Relaxed point defects in Sn3HfO8 (P2)

Each is one defect in a periodic cell, named by the atoms that it adds and removes. Nearby atoms may have rearranged, and its site needn't be the most stable one. Unless it was free, the lattice is the bulk crystal's, which may come from another functional.

One O vacancy (Hf8O63Sn24), relaxed in r2SCAN:
95
Lattice="9.5972 -5.7303 0.03 -19.1943 0 -0.06 -9.7036 11.4607 -10.4832" pbc="T T T"
Sn -12.124 8.541 -10.482
Sn -16.995 8.566 -10.428
O -20.574 6.996 -9.635
O -15.863 6.969 -9.575
O -11.014 6.981 -9.613
O -6.192 6.996 -9.593
O -10.827 9.844 -9.573
O -25.252 9.873 -9.589
O -20.446 9.875 -9.636
O -15.633 9.855 -9.579
O -13.452 5.328 -8.783
O -3.823 5.328 -8.763
O -18.253 5.396 -8.79
O -8.617 5.388 -8.818
O -22.776 8.181 -8.826
O -13.188 8.173 -8.768
O -8.372 8.224 -8.758
Sn -9.529 3.577 -7.999
Sn -14.456 3.7 -7.894
Sn -4.879 3.726 -7.869
Hf -12.039 6.494 -7.88
Hf -21.669 6.563 -7.915
Hf -7.285 6.553 -7.874
Sn -0.093 3.732 -7.844
Hf -16.801 6.426 -7.833
O -6.263 2.461 -7.055
O -1.383 2.441 -6.972
O -15.768 2.459 -7
O -10.983 2.452 -7.006
O -20.35 5.307 -7.004
O -10.692 5.27 -7.029
O -5.938 5.322 -6.966
O -15.518 5.27 -6.939
O -13.165 1.23 -6.165
O -8.369 1.238 -6.182
O -18.112 4.134 -6.226
O -13.327 4.106 -6.189
O -8.505 4.11 -6.189
O -3.763 4.085 -6.155
O -3.564 1.213 -6.141
O 1.239 1.246 -6.119
Sn -16.85 2.808 -5.285
Sn -12.039 2.806 -5.284
Sn -7.257 2.81 -5.265
Sn -2.46 2.792 -5.255
Sn -9.652 5.63 -5.306
Sn -19.261 5.665 -5.303
Sn -14.416 5.642 -5.234
Sn -4.866 5.662 -5.25
O -15.753 1.236 -4.375
O -10.953 1.233 -4.382
O -6.153 1.228 -4.388
O -1.355 1.213 -4.374
O -20.359 4.095 -4.411
O -10.76 4.097 -4.362
O -15.563 4.101 -4.349
O -5.965 4.098 -4.348
O -13.377 -0.4 -3.565
O -8.576 -0.392 -3.567
O -17.929 2.478 -3.565
O -13.136 2.472 -3.554
O -3.767 -0.421 -3.498
O 1.016 -0.391 -3.521
O -8.33 2.462 -3.545
O -3.534 2.46 -3.527
Sn -9.64 -1.98 -2.666
Hf -16.851 0.85 -2.651
Hf -12.048 0.846 -2.659
Sn -4.854 -2.02 -2.599
Sn -0.032 -1.995 -2.626
Sn 4.765 -1.99 -2.61
Hf -7.233 0.827 -2.645
Hf -2.421 0.831 -2.635
O -10.932 -3.257 -1.783
O -15.5 -0.391 -1.761
O -10.701 -0.387 -1.775
O -6.18 -3.25 -1.683
O -1.344 -3.256 -1.73
O 3.463 -3.258 -1.727
O -5.885 -0.387 -1.733
O -1.098 -0.409 -1.723
O -13.317 -1.619 -0.953
O -8.503 -1.586 -0.971
O -8.349 -4.479 -0.89
O -3.538 -4.486 -0.901
O 1.281 -4.471 -0.904
O 6.101 -4.491 -0.873
O -3.706 -1.626 -0.913
O 1.105 -1.611 -0.915
Sn -11.998 -2.901 -0.058
Sn -9.62 -0.047 -0.052
Sn 2.394 -2.911 -0.003
Sn -14.425 -0.056 -0.045
Sn -4.803 -0.054 -0.018
Sn -0.028 -0.081 -0.01
